Relaxed structures from a DFT study of one Mg atom on free-standing monolayer GaSe with one Se vacancy in the upper face

They can include metastable forms and reference structures, such as a clean host or a free molecule. Learned potentials proposed many of the starting structures, and made any amorphous part.

A slab (Ga32MgSe31), relaxed in r2SCAN+rVV10:
64
Lattice="15.0029 0 0 -7.5014 12.9929 0 0 0 19" pbc="T T F"
Se 1.858 3.351 7.019
Se -5.549 9.656 6.97
Se 5.539 9.727 7.021
Se -3.625 12.989 6.97
Se 7.523 0.026 7.144
Se -1.863 3.385 7.107
Se 3.716 6.528 7.113
Se 11.25 6.483 7.145
Se -1.884 9.761 7.149
Se 3.648 12.931 7.106
Se 5.609 3.273 7.154
Se 9.384 3.256 7.178
Se -0.008 6.524 7.185
Se 7.482 6.518 7.154
Se 1.858 9.755 7.184
Se -7.225 12.844 7.809
Mg 13.137 1.087 8.065
Ga -3.798 10.867 8.223
Ga 5.645 1.08 8.273
Ga 9.384 1.08 8.319
Ga 2.308 1.31 8.298
Ga 0.005 4.342 8.316
Ga 7.49 4.35 8.298
Ga 11.268 4.344 8.319
Ga 3.71 4.38 8.27
Ga -1.899 7.598 8.304
Ga 1.86 7.6 8.321
Ga 5.573 7.608 8.27
Ga 9.399 7.583 8.274
Ga 7.531 10.357 8.3
Ga 3.753 10.835 8.317
Ga -0.018 10.855 8.303
Ga 14.967 0.033 10.324
Ga 5.562 1.1 10.711
Ga 1.977 1.333 10.707
Ga 3.703 4.388 10.714
Ga 7.464 4.364 10.72
Ga -1.928 7.624 10.728
Ga 1.847 7.607 10.747
Ga 5.562 7.609 10.714
Ga 9.34 7.645 10.712
Ga 7.344 10.633 10.708
Ga -3.86 10.903 10.677
Ga -0.055 10.867 10.727
Ga 9.311 1.116 10.759
Ga -0.016 4.357 10.77
Ga 11.201 4.389 10.759
Ga 3.73 10.845 10.771
Ga 12.881 1.238 10.892
Se 5.58 3.278 11.85
Se 7.462 6.54 11.85
Se -1.968 9.81 11.839
Se 3.696 0.043 11.905
Se 7.44 0.035 11.899
Se 9.332 3.286 11.907
Se -0.051 6.548 11.891
Se 3.719 6.526 11.902
Se 11.201 6.55 11.9
Se 1.815 9.781 11.891
Se 9.323 9.79 11.906
Se 11.157 0.004 12.029
Se -1.916 3.348 12.03
Se 1.874 3.377 11.993
Se 5.523 9.698 11.995

A slab (Ga32MgSe31), relaxed in r2SCAN+rVV10:
64
Lattice="15.0029 0 0 -7.5014 12.9929 0 0 0 19" pbc="T T F"
Se 3.908 0 6.97
Se 1.888 3.358 7.021
Se -5.519 9.661 6.972
Se 5.569 9.733 7.022
Se 7.552 0.032 7.146
Se -1.833 3.394 7.102
Se -3.723 6.49 7.147
Se 3.746 6.535 7.115
Se -1.853 9.766 7.149
Se 3.677 12.936 7.103
Se 5.639 3.279 7.156
Se 9.414 3.262 7.179
Se 0.024 6.53 7.187
Se 7.512 6.522 7.156
Se 1.888 9.76 7.187
Se -7.194 12.853 7.81
Mg 13.167 1.096 8.055
Ga -3.766 10.871 8.224
Ga 5.675 1.085 8.275
Ga 9.415 1.085 8.319
Ga 2.34 1.316 8.298
Ga 0.034 4.348 8.317
Ga 11.299 4.349 8.319
Ga 3.74 4.386 8.271
Ga 7.521 4.355 8.3
Ga -1.868 7.604 8.306
Ga 1.89 7.606 8.324
Ga 5.604 7.614 8.272
Ga 9.429 7.588 8.276
Ga 7.562 10.364 8.3
Ga 3.783 10.842 8.317
Ga 0.012 10.861 8.306
Ga -0.009 0.044 10.324
Ga 5.591 1.104 10.712
Ga 2.006 1.338 10.705
Ga 3.734 4.395 10.715
Ga 7.495 4.369 10.722
Ga -1.897 7.63 10.729
Ga 1.877 7.612 10.749
Ga 5.594 7.615 10.716
Ga 9.371 7.65 10.714
Ga 7.376 10.644 10.709
Ga -3.83 10.908 10.678
Ga -0.025 10.873 10.729
Ga 9.341 1.122 10.758
Ga 0.014 4.361 10.771
Ga 11.232 4.394 10.758
Ga 3.761 10.851 10.771
Ga 12.908 1.242 10.888
Se -1.938 9.816 11.841
Se 3.724 0.047 11.905
Se 7.47 0.041 11.901
Se 5.61 3.283 11.851
Se 9.363 3.291 11.908
Se 3.75 6.532 11.904
Se 7.493 6.545 11.852
Se -3.771 6.555 11.9
Se -0.021 6.552 11.892
Se -5.65 9.796 11.906
Se 1.845 9.787 11.892
Se 11.186 0.009 12.03
Se -1.885 3.35 12.03
Se 1.905 3.382 11.993
Se 5.555 9.705 11.994

A slab (Ga32Se31), relaxed in r2SCAN+rVV10:
63
Lattice="15.0029 0 0 -7.5014 12.9929 0 0 0 19" pbc="T T F"
Se 1.828 3.313 7.038
Se -5.525 9.662 7.026
Se 5.557 9.772 7.039
Se -3.618 12.965 7.026
Se 7.528 0.009 7.086
Se 9.329 3.288 7.127
Se -3.735 6.487 7.087
Se -0.021 6.495 7.122
Se 1.877 9.781 7.121
Se 5.595 3.27 7.155
Se 3.722 6.525 7.159
Se 7.478 6.532 7.156
Se -1.827 9.728 7.157
Se -7.427 12.961 7.254
Se 11.377 0.182 7.61
Se 13.042 3.066 7.611
Ga 2.037 1.124 8.067
Ga 7.557 10.685 8.068
Ga -3.719 10.821 8.229
Ga 5.687 1.083 8.27
Ga 9.288 1.15 8.35
Ga -0.033 4.345 8.323
Ga 3.692 4.343 8.277
Ga 7.478 4.356 8.304
Ga 11.159 4.391 8.35
Ga -1.886 7.55 8.302
Ga 9.418 7.545 8.272
Ga 1.831 7.616 8.296
Ga 5.596 7.643 8.277
Ga 0.031 10.868 8.301
Ga 3.732 10.867 8.324
Ga 12.719 1.331 9.637
Ga 14.776 0.143 9.777
Ga 2.022 1.135 10.556
Ga 7.539 10.692 10.557
Ga 5.644 1.094 10.713
Ga -0.051 4.348 10.729
Ga 3.677 4.328 10.714
Ga 7.462 4.365 10.739
Ga -1.898 7.561 10.741
Ga 1.822 7.622 10.737
Ga 9.386 7.577 10.715
Ga 5.601 7.661 10.714
Ga -3.746 10.837 10.657
Ga 0.015 10.873 10.74
Ga 3.721 10.88 10.73
Ga 9.246 1.16 10.772
Ga 11.13 4.423 10.773
Se 11.312 0.164 11.575
Se 13.026 3.134 11.576
Se 3.708 0.003 11.83
Se -5.64 9.8 11.831
Se -1.89 9.765 11.838
Se 1.798 3.165 11.88
Se 5.564 3.265 11.861
Se -0.023 6.504 11.925
Se 3.723 6.524 11.851
Se 7.466 6.56 11.861
Se 1.867 9.779 11.926
Se 5.669 9.87 11.882
Se 7.437 0.006 11.969
Se 9.286 3.312 11.974
Se -3.779 6.567 11.97
